Relaxed point defects in Hg2CdZnTe4 (I-42m)

Each is one defect in a periodic cell, named by the atoms that it adds and removes. Nearby atoms may have rearranged, and its site needn't be the most stable one. Unless it was free, the lattice is the bulk crystal's, which may come from another functional.

Te in place of one Cd atom (Cd15Hg32Te65Zn16, charge +2), relaxed in r2SCAN+rVV10:
128
Lattice="0 -12.8389 -12.7669 -12.8389 0 -12.7669 12.8389 0 -12.7669" pbc="T T T"
Te 1.527 -11.307 -33.4
Zn -0.004 -12.833 -31.879
Cd -3.204 -9.631 -31.878
Cd 3.222 -9.619 -31.883
Te -1.526 -11.314 -30.384
Te 4.901 -11.326 -30.404
Te 1.515 -7.938 -30.402
Hg 3.203 -12.82 -28.723
Hg -6.394 -9.626 -28.714
Hg 0.007 -9.623 -28.72
Hg -3.207 -6.438 -28.717
Te -4.729 -11.155 -27.058
Te 1.677 -11.156 -27.057
Te 8.068 -11.149 -27.063
Te -1.681 -8.105 -27.059
Te 1.68 -4.759 -27.059
Te 4.735 -8.092 -27.045
Zn 3.206 -9.634 -25.551
Cd 6.391 -12.833 -25.527
Zn -9.557 -9.555 -25.492
Zn -3.203 -9.631 -25.539
Cd -6.414 -6.414 -25.528
Cd 0.006 -6.446 -25.522
Cd 6.418 -6.416 -25.508
Zn -3.267 -3.265 -25.499
Te -1.685 -11.151 -24.02
Te 4.719 -11.153 -24.017
Te -8.061 -11.129 -24.028
Te -4.735 -8.111 -24.03
Te 1.686 -8.121 -24.018
Te 8.13 -8.131 -24.018
Te -1.71 -4.777 -24.029
Te 4.705 -4.703 -24.015
Te 11.147 -11.142 -23.926
Te 1.691 -1.7 -23.915
Hg 6.38 -9.613 -22.36
Hg 3.211 -6.445 -22.362
Hg -3.207 -12.824 -22.342
Hg -9.512 -12.703 -22.25
Hg -6.39 -9.604 -22.313
Hg -0.012 -9.632 -22.339
Hg -3.243 -6.451 -22.322
Hg -9.607 -6.377 -22.316
Hg -6.459 -3.23 -22.315
Hg -12.703 -9.495 -22.24
Hg -0.149 -3.342 -22.231
Hg -3.342 -0.129 -22.249
Te -4.886 -11.313 -20.67
Te 1.53 -11.305 -20.68
Te 7.936 -11.272 -20.675
Te -7.953 -7.945 -20.671
Te -1.524 -7.944 -20.677
Te 4.892 -7.937 -20.673
Te 11.278 -7.931 -20.674
Te -4.891 -4.885 -20.673
Te 1.56 -4.896 -20.671
Te 7.943 -4.888 -20.677
Te 4.895 -1.552 -20.677
Te -1.537 -1.521 -20.634
Zn 6.425 -12.838 -19.165
Cd 3.209 -9.63 -19.152
Zn -6.418 -6.418 -19.166
Zn 0.001 -6.418 -19.167
Zn 6.423 -6.417 -19.16
Cd -3.208 -9.623 -19.146
Cd -9.626 -3.21 -19.143
Cd -3.221 -3.219 -19.112
Cd 3.206 -3.199 -19.107
Te -1.517 -11.321 -17.654
Te 4.919 -11.29 -17.65
Te 1.547 -7.921 -17.65
Te 11.297 -4.913 -17.65
Te 7.92 -1.55 -17.653
Te -4.898 -7.942 -17.644
Te 7.942 -7.937 -17.637
Te -7.941 -4.896 -17.642
Te -1.514 -4.901 -17.636
Te 4.9 -4.898 -17.639
Te -4.903 -1.516 -17.632
Te 1.52 -1.521 -17.62
Hg -3.305 -12.76 -16.038
Hg -6.453 -9.6 -15.979
Hg -0.077 -9.539 -16.031
Hg -9.613 -6.434 -15.979
Hg -3.24 -6.391 -15.979
Hg -12.774 -3.283 -16.024
Hg -6.408 -3.227 -15.971
Hg -0.017 -3.205 -15.953
Hg -9.551 -0.057 -16.024
Hg -3.217 -0.009 -15.953
Hg 3.204 -6.386 -15.949
Hg 6.387 -3.207 -15.945
Te 1.817 -11.007 -14.404
Te 11.014 -1.809 -14.412
Te -1.688 -8.067 -14.293
Te 4.752 -8.078 -14.313
Te -4.744 -4.734 -14.276
Te 1.678 -4.723 -14.293
Te 8.089 -4.746 -14.313
Te -8.081 -1.678 -14.292
Te -1.681 -1.673 -14.288
Te 4.725 -1.674 -14.295
Te 0.002 -12.835 -12.814
Zn -3.215 -9.623 -12.844
Cd -0.002 -6.389 -12.756
Zn -9.628 -3.211 -12.837
Zn -3.201 -3.202 -12.783
Zn 3.208 -3.204 -12.774
Cd -6.393 -0.003 -12.757
Cd 0.002 0.001 -12.751
Te 1.711 -8.056 -11.26
Te 4.732 -4.73 -11.264
Te -4.719 -1.685 -11.251
Te 1.689 -1.685 -11.254
Te 8.058 -1.709 -11.264
Te -1.685 -4.718 -11.249
Hg -3.222 -6.384 -9.595
Hg -6.395 -3.209 -9.593
Hg 0.01 -3.198 -9.574
Hg 3.201 -0.006 -9.572
Te 1.521 -4.883 -7.904
Te -1.533 -1.528 -7.917
Te 4.886 -1.516 -7.902
Zn 0.004 -6.418 -6.398
Cd -3.203 -3.207 -6.387
Zn -6.417 0.001 -6.402
Zn 0.002 -0.002 -6.429
Te 1.52 -1.515 -4.882

One Zn vacancy (Cd16Hg32Te64Zn15, charge -2), relaxed in r2SCAN+rVV10:
127
Lattice="0 -12.8389 -12.7669 -12.8389 0 -12.7669 12.8389 0 -12.7669" pbc="T T T"
Cd -0.004 -12.835 -38.228
Hg 3.095 -12.703 -35.018
Hg 0.148 -9.711 -35.024
Te 1.4 -11.423 -33.27
Cd 3.155 -9.682 -31.996
Zn -6.382 -12.837 -31.92
Zn 0.002 -6.451 -31.921
Cd -3.137 -9.687 -31.815
Te -1.373 -11.457 -30.581
Te 4.863 -11.33 -30.4
Te 1.507 -7.977 -30.399
Hg -3.097 -12.692 -28.818
Hg -0.155 -9.728 -28.811
Hg -9.622 -12.829 -28.713
Hg 6.387 -9.66 -28.741
Hg -6.401 -9.627 -28.722
Hg -3.212 -6.427 -28.722
Hg 3.175 -6.449 -28.742
Hg -0.009 -3.214 -28.711
Te -4.726 -11.171 -27.063
Te 1.683 -11.153 -27.116
Te 8.104 -11.148 -27.052
Te -1.672 -8.104 -27.058
Te 4.735 -8.102 -27.055
Te 1.688 -4.734 -27.051
Cd 0.005 -12.836 -25.598
Zn 3.184 -9.655 -25.569
Cd -6.418 -12.836 -25.524
Cd 6.425 -12.837 -25.518
Zn 9.657 -9.656 -25.506
Zn -9.62 -9.626 -25.536
Zn -3.213 -9.627 -25.545
Cd -6.417 -6.419 -25.525
Cd -0.001 -6.416 -25.519
Cd 6.42 -6.419 -25.525
Zn -3.212 -3.21 -25.527
Zn 3.184 -3.184 -25.508
Te -8.114 -11.164 -24.013
Te -1.677 -11.161 -24.033
Te 11.155 -11.151 -23.956
Te 4.731 -11.142 -24.019
Te -4.732 -8.107 -24.011
Te 1.696 -8.109 -24.02
Te 8.111 -8.107 -24.018
Te -1.676 -4.724 -24.008
Te 4.731 -4.731 -24.017
Te 1.68 -1.687 -23.963
Hg -3.216 -12.83 -22.349
Hg 6.448 -9.655 -22.319
Hg -6.437 -9.631 -22.341
Hg -0.007 -9.622 -22.349
Hg -9.627 -6.427 -22.338
Hg -3.21 -6.406 -22.338
Hg 3.179 -6.39 -22.318
Hg 9.658 -6.444 -22.318
Hg -6.404 -3.204 -22.339
Hg 6.389 -3.175 -22.32
Hg -0.14 -3.109 -22.236
Hg -3.107 -0.13 -22.234
Te -4.895 -11.312 -20.67
Te 1.531 -11.306 -20.676
Te 7.985 -11.317 -20.668
Te 11.327 -7.979 -20.675
Te -7.948 -7.947 -20.663
Te -1.524 -7.944 -20.669
Te 4.894 -7.944 -20.686
Te -4.891 -4.889 -20.663
Te 1.518 -4.853 -20.669
Te 7.947 -4.888 -20.69
Te 4.851 -1.511 -20.677
Te -1.403 -1.403 -20.488
Zn 0.002 -12.837 -19.156
Zn 0.004 -6.385 -19.154
Zn 6.424 -6.417 -19.162
Cd -3.155 -3.157 -19.226
Zn 6.383 -0.001 -19.157
Cd -3.215 -9.623 -19.142
Cd 3.22 -9.621 -19.139
Zn -6.419 -6.418 -19.145
Cd -9.621 -3.213 -19.142
Cd 9.623 -3.215 -19.141
Cd 3.154 -3.145 -19.047
Te 1.389 -1.378 -17.812
Te -1.521 -11.315 -17.629
Te 4.903 -11.316 -17.634
Te -4.896 -7.942 -17.617
Te 1.525 -7.938 -17.635
Te 7.953 -7.947 -17.648
Te -7.942 -4.896 -17.616
Te -1.505 -4.863 -17.631
Te 4.896 -4.89 -17.646
Te 11.318 -4.899 -17.636
Te -4.859 -1.508 -17.631
Te 7.939 -1.522 -17.638
Hg 0.145 -3.097 -16.053
Hg -3.178 -6.388 -15.974
Hg 3.212 -6.403 -15.956
Hg -6.39 -3.175 -15.973
Hg 6.408 -3.208 -15.953
Hg 3.109 -0.145 -16.044
Hg 0.008 -9.62 -15.945
Hg 9.62 -0.005 -15.948
Te 1.676 -11.162 -14.277
Te -1.688 -8.102 -14.284
Te 4.742 -8.098 -14.298
Te -4.735 -4.734 -14.287
Te 1.674 -4.723 -14.299
Te 8.102 -4.735 -14.29
Te -8.104 -1.688 -14.284
Te -1.679 -1.68 -14.346
Te 4.735 -1.666 -14.292
Te 11.161 -1.673 -14.277
Cd 0.003 -6.412 -12.764
Zn -3.182 -3.183 -12.802
Zn 3.215 -3.209 -12.779
Te 1.685 -8.104 -11.255
Te -1.692 -4.728 -11.254
Te -4.728 -1.694 -11.254
Te 1.682 -1.677 -11.265
Te 4.737 -4.73 -11.247
Te 8.12 -1.672 -11.24
Hg 0.007 -3.211 -9.583
Hg 3.216 -0.004 -9.58
Te 1.527 -4.891 -7.904
Te -1.529 -1.528 -7.91
Te 4.897 -1.523 -7.902
Te 1.524 -1.523 -4.862

One Cd vacancy (Cd15Hg32Te64Zn16, charge -2), relaxed in r2SCAN+rVV10:
127
Lattice="0 -12.8389 -12.7669 -12.8389 0 -12.7669 12.8389 0 -12.7669" pbc="T T T"
Te 1.514 -11.319 -33.507
Cd 3.177 -9.662 -31.939
Te -1.517 -11.323 -30.42
Te 4.894 -11.314 -30.4
Te 1.525 -7.947 -30.401
Hg -3.211 -12.823 -28.729
Hg 6.446 -9.659 -28.688
Hg -0.017 -9.63 -28.728
Hg 3.173 -6.389 -28.69
Te -4.747 -11.161 -27.051
Te 1.679 -11.159 -27.055
Te -1.68 -8.094 -27.051
Te 4.737 -8.098 -27.051
Te 8.148 -11.164 -27.045
Te 1.665 -4.696 -27.045
Cd -6.467 -12.838 -25.518
Zn -3.213 -9.628 -25.54
Zn 3.212 -9.629 -25.53
Cd -0.002 -6.383 -25.514
Cd 6.424 -6.42 -25.5
Zn 9.711 -9.691 -25.445
Zn 3.141 -3.148 -25.441
Te 11.351 -11.345 -24.273
Te 1.498 -1.499 -24.271
Te -8.161 -11.168 -24.011
Te -1.687 -11.152 -24.007
Te 4.744 -11.154 -24.014
Te -4.732 -8.109 -24.007
Te 1.687 -8.097 -24.014
Te 8.129 -8.122 -24.008
Te -1.675 -4.695 -24.007
Te 4.719 -4.721 -24.007
Hg 9.761 -12.676 -22.459
Hg 12.672 -9.749 -22.454
Hg 0.146 -3.079 -22.464
Hg -6.458 -9.667 -22.361
Hg -3.179 -6.393 -22.353
Hg 3.078 -0.164 -22.45
Hg 3.208 -12.818 -22.325
Hg 0.015 -9.626 -22.327
Hg 6.44 -9.631 -22.321
Hg 3.203 -6.4 -22.316
Hg 9.63 -6.429 -22.319
Hg 6.403 -3.207 -22.319
Te -4.885 -11.304 -20.662
Te 7.977 -11.336 -20.692
Te -7.953 -7.951 -20.671
Te -1.528 -7.953 -20.66
Te 4.889 -7.95 -20.666
Te 11.332 -7.969 -20.688
Te -4.888 -4.885 -20.671
Te 1.499 -4.856 -20.697
Te 7.951 -4.885 -20.661
Te -1.518 -1.516 -20.738
Te 4.868 -1.505 -20.689
Te 1.525 -11.311 -20.646
Zn 6.424 -12.832 -19.154
Cd 9.628 -9.628 -19.158
Zn -6.419 -6.419 -19.152
Zn 0.01 -6.411 -19.158
Zn 6.42 -6.42 -19.155
Cd -3.177 -3.178 -19.174
Cd 3.211 -3.213 -19.161
Zn 0.001 0 -19.216
Zn 6.423 -0.008 -19.151
Cd -3.176 -9.66 -19.086
Cd 3.218 -9.626 -19.111
Zn 12.83 -6.415 -19.149
Cd -9.661 -3.178 -19.084
Cd 9.628 -3.212 -19.105
Te 1.519 -1.519 -17.654
Te -1.504 -11.329 -17.555
Te 4.879 -11.34 -17.612
Te 1.507 -7.956 -17.619
Te -4.893 -7.944 -17.623
Te 7.947 -7.947 -17.639
Te -7.944 -4.895 -17.622
Te -1.524 -4.891 -17.636
Te 4.896 -4.89 -17.642
Te 11.344 -4.872 -17.603
Te -4.892 -1.528 -17.634
Te 7.97 -1.493 -17.605
Hg 6.406 -9.632 -15.967
Hg 3.206 -6.424 -15.969
Hg 9.633 -6.406 -15.967
Hg 0.011 -3.205 -15.963
Hg 6.432 -3.199 -15.969
Hg 3.206 -0.013 -15.961
Hg -3.177 -6.446 -15.924
Hg -6.454 -3.17 -15.92
Hg 3.088 -12.684 -15.833
Hg 0.16 -9.734 -15.84
Hg 12.693 -3.088 -15.819
Hg 9.751 -0.138 -15.818
Te -1.66 -8.144 -14.288
Te 4.728 -8.107 -14.297
Te -4.738 -4.736 -14.289
Te 1.677 -4.742 -14.287
Te 8.11 -4.726 -14.293
Te -8.155 -1.664 -14.283
Te -1.68 -1.677 -14.29
Te 4.745 -1.675 -14.284
Te 1.514 -11.314 -14.038
Te 11.321 -1.516 -14.024
Zn 3.149 -9.677 -12.85
Cd 0.002 -6.458 -12.752
Cd 6.42 -6.418 -12.765
Zn -3.211 -3.21 -12.765
Zn 3.212 -3.211 -12.774
Zn 9.683 -3.156 -12.839
Cd 0 0 -12.748
Cd 6.464 0 -12.749
Te -1.685 -4.741 -11.25
Te -4.744 -1.684 -11.251
Te 1.671 -8.148 -11.24
Te 4.73 -4.731 -11.24
Te 1.688 -1.686 -11.24
Te 8.151 -1.672 -11.238
Hg 3.171 -6.446 -9.586
Hg -0.021 -3.207 -9.559
Hg 6.445 -3.171 -9.588
Hg -3.216 -0.015 -9.56
Te 1.528 -4.88 -7.893
Te -1.527 -1.523 -7.88
Te 4.881 -1.528 -7.892
Zn -0.001 0.001 -6.328
Te 1.505 -1.508 -4.79

One Hg vacancy (Cd16Hg31Te64Zn16, charge -2), relaxed in r2SCAN+rVV10:
127
Lattice="0 -12.8389 -12.7669 -12.8389 0 -12.7669 12.8389 0 -12.7669" pbc="T T T"
Hg 3.053 -12.693 -34.935
Te 1.264 -11.081 -33.613
Zn 0.106 -12.762 -32.006
Cd 3.107 -9.733 -32.006
Te -1.521 -11.323 -30.438
Te 4.874 -11.31 -30.433
Te 1.523 -7.943 -30.439
Hg -0.002 -9.631 -28.778
Hg -3.187 -12.815 -28.737
Hg 6.412 -9.654 -28.72
Hg 3.181 -6.447 -28.737
Te 1.677 -11.154 -27.063
Te -1.677 -8.109 -27.064
Te -4.743 -11.161 -27.048
Te 8.107 -11.167 -27.043
Te 4.741 -8.1 -27.048
Te 1.68 -4.735 -27.05
Cd -6.442 -12.822 -25.482
Zn 9.694 -9.741 -25.457
Zn -3.212 -9.624 -25.537
Zn 3.215 -9.641 -25.536
Cd -6.426 -6.411 -25.508
Cd -0.009 -6.42 -25.519
Cd 6.443 -6.443 -25.481
Zn 3.181 -3.183 -25.511
Cd 12.747 -12.745 -25.41
Te -8.169 -11.163 -24.005
Te -1.689 -11.161 -24.014
Te 4.75 -11.144 -24.001
Te -4.749 -8.121 -24.002
Te 1.692 -8.107 -24.012
Te 8.168 -8.103 -23.998
Te -1.677 -4.72 -24.007
Te 4.729 -4.727 -24.015
Te 1.697 -1.622 -24.003
Te 11.336 -10.928 -23.84
Hg 9.756 -12.71 -22.472
Hg -3.215 -6.417 -22.353
Hg -6.509 -9.631 -22.336
Hg -0.002 -9.631 -22.338
Hg 6.503 -9.632 -22.329
Hg 3.217 -6.413 -22.32
Hg 6.417 -3.21 -22.315
Hg 0.007 -3.13 -22.343
Hg 9.782 -6.569 -22.162
Te 11.58 -8.184 -20.852
Te -4.911 -11.305 -20.682
Te 1.53 -11.313 -20.671
Te 8.011 -11.319 -20.67
Te 4.91 -7.956 -20.678
Te -8.01 -7.945 -20.67
Te -1.531 -7.949 -20.671
Te -4.896 -4.898 -20.669
Te 1.521 -4.874 -20.682
Te 7.979 -4.921 -20.706
Te -1.532 -1.482 -20.676
Te 4.86 -1.498 -20.707
Zn 6.445 -12.814 -19.175
Cd 9.741 -9.536 -19.244
Zn 12.732 -6.503 -19.239
Zn -6.444 -6.449 -19.176
Zn 0.011 -6.416 -19.158
Zn 6.444 -6.414 -19.164
Cd -3.189 -3.195 -19.161
Zn 6.401 -0.012 -19.166
Cd -3.217 -9.644 -19.138
Cd 3.217 -9.62 -19.137
Cd 3.225 -3.197 -19.149
Cd 9.619 -3.228 -19.148
Te 7.975 -7.959 -17.67
Te 11.316 -4.913 -17.654
Te 1.526 -1.512 -17.654
Te -1.516 -11.317 -17.628
Te 4.899 -11.32 -17.63
Te 1.517 -7.95 -17.625
Te -4.901 -7.948 -17.631
Te -7.946 -4.906 -17.634
Te -1.52 -4.9 -17.632
Te 4.905 -4.898 -17.644
Te -4.893 -1.523 -17.636
Te 7.941 -1.526 -17.644
Hg 6.429 -9.61 -15.962
Hg 3.21 -6.41 -15.951
Hg 9.622 -6.42 -15.968
Hg 0.021 -3.211 -15.954
Hg 6.419 -3.208 -15.957
Hg 3.215 -0.001 -15.966
Hg 3.179 -12.815 -15.929
Hg -0.004 -9.631 -15.9
Hg -3.185 -6.452 -15.927
Hg -6.422 -3.212 -15.949
Hg 12.813 -3.208 -15.949
Hg 9.629 -0.01 -15.947
Te 4.737 -8.094 -14.283
Te 1.673 -4.76 -14.263
Te -4.732 -4.747 -14.277
Te 8.103 -4.738 -14.286
Te -8.107 -1.676 -14.278
Te -1.681 -1.688 -14.285
Te 4.738 -1.684 -14.283
Te 11.169 -1.66 -14.258
Te 1.681 -11.155 -14.243
Te -1.683 -8.109 -14.239
Zn 3.218 -3.227 -12.765
Zn 9.626 -3.2 -12.767
Cd 0.012 -0.009 -12.752
Zn 3.147 -9.522 -12.705
Zn -3.181 -3.239 -12.745
Cd 6.43 -0.013 -12.739
Cd 0.098 -6.514 -12.65
Te -1.698 -4.806 -11.24
Te 4.708 -4.759 -11.223
Te -4.728 -1.697 -11.248
Te 1.68 -1.708 -11.239
Te 8.133 -1.672 -11.224
Te 1.507 -8.335 -11.084
Hg 3.082 -6.557 -9.706
Hg -0.01 -3.298 -9.578
Hg 6.417 -3.212 -9.584
Hg -3.22 -0.01 -9.553
Hg 3.211 -0.006 -9.585
Te 1.534 -4.946 -7.911
Te -1.52 -1.552 -7.919
Te 4.895 -1.526 -7.902
Cd 3.192 -3.235 -6.397
Zn -0.009 -0.013 -6.393
Te 1.522 -1.531 -4.868
